Relaxed structures from a DFT study of C on S's site next to N on S's site in WS2 (P63/mmc); 2H polytype, at the measured lattice

They can include metastable forms, forms that only their symmetry keeps from distorting, and reference structures, such as a clean host or a free molecule. Many lattices were held, and may come from another functional. Learned potentials proposed many of the starting structures, and made any amorphous part.

A supercell with the defect (1 C, 1 N, 78 S and 40 W atoms, charge -1), relaxed in r2SCAN:
120
Lattice="6.306 -10.9223 0 3.153 0 12.323 -11.0355 -8.1917 0" pbc="T T T"
S -3.16 -18.204 1.513
S -4.736 -15.473 1.515
S -1.583 -15.475 1.514
S -6.312 -12.742 1.515
S -3.159 -12.743 1.514
S -0.006 -12.743 1.512
S 3.153 -12.74 1.511
S -7.887 -10.013 1.515
S -4.736 -10.012 1.516
S -1.582 -10.011 1.513
S 1.573 -10.012 1.512
S 4.725 -10.017 1.512
S -6.313 -7.283 1.516
S -3.159 -7.281 1.513
S -0.004 -7.28 1.513
S 3.148 -7.281 1.515
S -4.736 -4.552 1.513
S -1.581 -4.549 1.513
S 1.572 -4.55 1.516
S -0.01 -1.819 1.512
W -4.735 -17.295 3.081
W -1.583 -17.295 3.082
W -6.311 -14.562 3.082
W -3.158 -14.563 3.081
W -0.005 -14.563 3.08
W -7.888 -11.831 3.083
W -4.734 -11.833 3.082
W -1.58 -11.831 3.079
W 1.573 -11.833 3.077
W 4.726 -11.833 3.086
W -9.465 -9.102 3.078
W -6.313 -9.103 3.084
W -3.157 -9.101 3.08
W -0.004 -9.101 3.078
W 3.15 -9.103 3.08
W -4.735 -6.371 3.081
W -1.581 -6.37 3.078
W 1.572 -6.37 3.082
W -3.158 -3.64 3.077
W -0.005 -3.638 3.082
S -3.159 -18.208 4.65
S -4.734 -15.473 4.648
S -1.582 -15.473 4.647
S -6.31 -12.742 4.649
S -3.156 -12.742 4.648
S -0.004 -12.742 4.645
S 3.146 -12.744 4.646
S -4.734 -10.012 4.648
S -1.58 -10.011 4.646
S 1.572 -10.012 4.645
S 4.725 -10.011 4.649
S -6.312 -7.281 4.649
S -3.158 -7.28 4.647
S -0.005 -7.281 4.646
S 3.148 -7.282 4.648
S -4.734 -4.55 4.647
S -1.583 -4.55 4.646
S 1.571 -4.55 4.649
S -7.892 -10.009 4.651
S -0.001 -1.819 4.651
S -1.58 -17.304 7.66
S -3.147 -14.562 7.679
S 0.007 -14.563 7.672
S 3.157 -14.566 7.683
S -4.723 -11.831 7.68
S -1.565 -11.828 7.675
S 1.586 -11.83 7.673
S 4.75 -11.836 7.662
S -6.314 -9.105 7.661
S -3.145 -9.1 7.674
S 0.012 -9.098 7.679
S 3.17 -9.104 7.683
S 6.322 -9.111 7.662
S -4.733 -6.379 7.682
S -1.571 -6.372 7.675
S 1.585 -6.361 7.684
S 4.734 -6.372 7.669
S 0.009 -3.629 7.663
S 3.155 -3.629 7.662
N 1.582 -0.911 8.393
W -1.564 -15.476 9.237
W 1.576 -15.476 9.243
W -3.141 -12.738 9.238
W 0.01 -12.742 9.242
W 3.159 -12.737 9.241
W -4.722 -10.004 9.239
W -1.568 -10.008 9.244
W 1.587 -10.014 9.244
W 4.752 -10.021 9.245
W 7.889 -9.979 9.247
W -6.316 -7.292 9.244
W -3.147 -7.284 9.244
W 0.006 -7.278 9.244
W 3.165 -7.277 9.244
W 6.305 -7.282 9.24
W -1.566 -4.556 9.242
W 4.732 -4.557 9.24
W 1.583 -4.534 9.246
W -0.023 -1.839 9.249
W 3.188 -1.839 9.248
C 1.583 -0.91 10.073
S -1.587 -17.3 10.822
S -3.145 -14.56 10.799
S 0.004 -14.564 10.81
S 3.156 -14.566 10.801
S -4.72 -11.832 10.799
S -1.566 -11.83 10.807
S 1.586 -11.832 10.811
S 4.751 -11.844 10.824
S -6.314 -9.114 10.822
S -3.147 -9.101 10.811
S 0.011 -9.099 10.809
S 3.17 -9.104 10.807
S 6.331 -9.107 10.822
S -4.733 -6.378 10.806
S -1.571 -6.371 10.812
S 1.585 -6.362 10.807
S 4.738 -6.37 10.815
S 0.003 -3.623 10.824
S 3.164 -3.623 10.823

A supercell with the defect (1 N, 79 S and 40 W atoms, charge -1), relaxed in r2SCAN:
120
Lattice="6.306 -10.9223 0 3.153 0 12.323 -11.0355 -8.1917 0" pbc="T T T"
S -3.16 -12.743 1.36
S -3.159 -18.206 1.531
S -4.724 -15.47 1.519
S -1.594 -15.473 1.519
S -6.304 -12.733 1.519
S -0.015 -12.734 1.517
S 3.142 -12.738 1.531
S -7.892 -10.011 1.531
S -4.741 -10.022 1.518
S -1.581 -10.023 1.517
S 1.574 -10.009 1.529
S 4.728 -10.008 1.532
S -6.315 -7.283 1.528
S -3.161 -7.284 1.524
S -0.007 -7.286 1.529
S 3.149 -7.279 1.526
S -4.739 -4.55 1.524
S -1.582 -4.551 1.533
S 1.575 -4.551 1.532
S -0.01 -1.82 1.535
W -4.652 -11.879 3.05
W -4.727 -17.286 3.093
W -1.587 -17.291 3.093
W -6.302 -14.556 3.083
W -0.016 -14.557 3.082
W -3.157 -14.467 3.051
W -1.667 -11.881 3.05
W -7.879 -11.829 3.093
W 1.56 -11.826 3.091
W 4.719 -11.829 3.1
W -9.465 -9.102 3.098
W -6.312 -9.108 3.092
W -3.16 -9.112 3.082
W -0.008 -9.111 3.089
W 3.15 -9.097 3.096
W -4.738 -6.373 3.092
W -1.585 -6.377 3.093
W 1.572 -6.373 3.097
W -3.165 -3.638 3.094
W -0.003 -3.643 3.1
N -3.159 -12.742 4.12
S -4.699 -15.425 4.644
S -1.615 -15.429 4.643
S -6.253 -12.734 4.644
S -0.064 -12.735 4.642
S -4.714 -10.063 4.643
S -1.605 -10.065 4.641
S -3.157 -18.196 4.661
S 3.133 -12.74 4.661
S -7.882 -10.014 4.661
S 1.566 -10.012 4.658
S 4.73 -10 4.663
S -6.312 -7.282 4.661
S -3.162 -7.295 4.654
S -0.01 -7.293 4.659
S 3.16 -7.273 4.657
S -1.587 -4.554 4.659
S 1.583 -4.553 4.663
S -4.749 -4.546 4.654
S -0.008 -1.82 4.664
S -1.576 -17.294 7.671
S -3.152 -14.559 7.668
S 0.001 -14.563 7.669
S 3.156 -14.564 7.672
S -4.725 -11.835 7.668
S -1.579 -11.835 7.667
S 1.578 -11.832 7.67
S 4.733 -11.832 7.674
S -6.305 -9.104 7.672
S -3.151 -9.103 7.67
S 0.002 -9.101 7.671
S 3.156 -9.101 7.673
S 6.309 -9.101 7.674
S -4.727 -6.372 7.672
S -1.574 -6.372 7.674
S 1.579 -6.371 7.675
S 4.733 -6.371 7.673
S 0.002 -3.641 7.676
S 3.156 -3.641 7.675
S 1.579 -0.911 7.675
W -1.576 -15.473 9.234
W 1.578 -15.473 9.237
W -3.152 -12.743 9.237
W 0.001 -12.742 9.237
W 3.154 -12.743 9.238
W -4.727 -10.014 9.236
W -1.575 -10.013 9.236
W 1.578 -10.011 9.237
W 4.732 -10.011 9.24
W 7.885 -10.012 9.241
W -6.304 -7.282 9.237
W -3.151 -7.283 9.239
W 0.001 -7.283 9.241
W 3.156 -7.281 9.24
W 6.31 -7.28 9.239
W -1.575 -4.552 9.242
W 1.579 -4.551 9.242
W 4.734 -4.551 9.24
W 0.002 -1.82 9.242
W 3.156 -1.821 9.241
S -1.573 -17.292 10.805
S -3.149 -14.563 10.806
S 0.001 -14.565 10.801
S 3.154 -14.563 10.806
S -4.726 -11.832 10.806
S -1.576 -11.831 10.802
S 1.579 -11.832 10.802
S 4.73 -11.832 10.807
S -6.302 -9.102 10.806
S -3.15 -9.104 10.804
S 0.002 -9.104 10.805
S 3.155 -9.102 10.806
S 6.309 -9.101 10.807
S -4.728 -6.371 10.805
S -1.575 -6.373 10.808
S 1.579 -6.372 10.808
S 4.734 -6.371 10.807
S 0.002 -3.641 10.809
S 3.157 -3.641 10.808
S 1.58 -0.909 10.809
